Relaxed crystal structures

Cd(OH)2·H2O (Cm), relaxed in r2SCAN+D4:
{"group": "Cm", "cell": {"a": 7.197, "b": 3.417, "c": 5.883, "beta": 103.92}, "sites": [["Cd", "2a", 0, 0, 0], ["O", "2a", 0.3239, 0, 0.0971], ["O", "2a", 0.5059, 0, 0.7278], ["O", "2a", 0.1292, 0, 0.4579], ["H", "2a", 0.3359, 0, 0.264], ["H", "2a", 0.3716, 0, 0.6415], ["H", "4b", 0.0881, 0.2199, 0.5461]]}

Cd(OH)2·H2O (Cm), relaxed in r2SCAN+D4:
{"group": "Cm", "cell": {"a": 7.257, "b": 3.399, "c": 5.776, "beta": 80.36}, "sites": [["Cd", "2a", 0, 0, 0], ["O", "2a", 0.2896, 0, 0.0953], ["O", "2a", 0.5782, 0, 0.7234], ["O", "2a", 0.9413, 0, 0.4497], ["H", "2a", 0.2597, 0, 0.2642], ["H", "2a", 0.7086, 0, 0.6475], ["H", "4b", -0.0091, 0.2218, 0.5345]]}
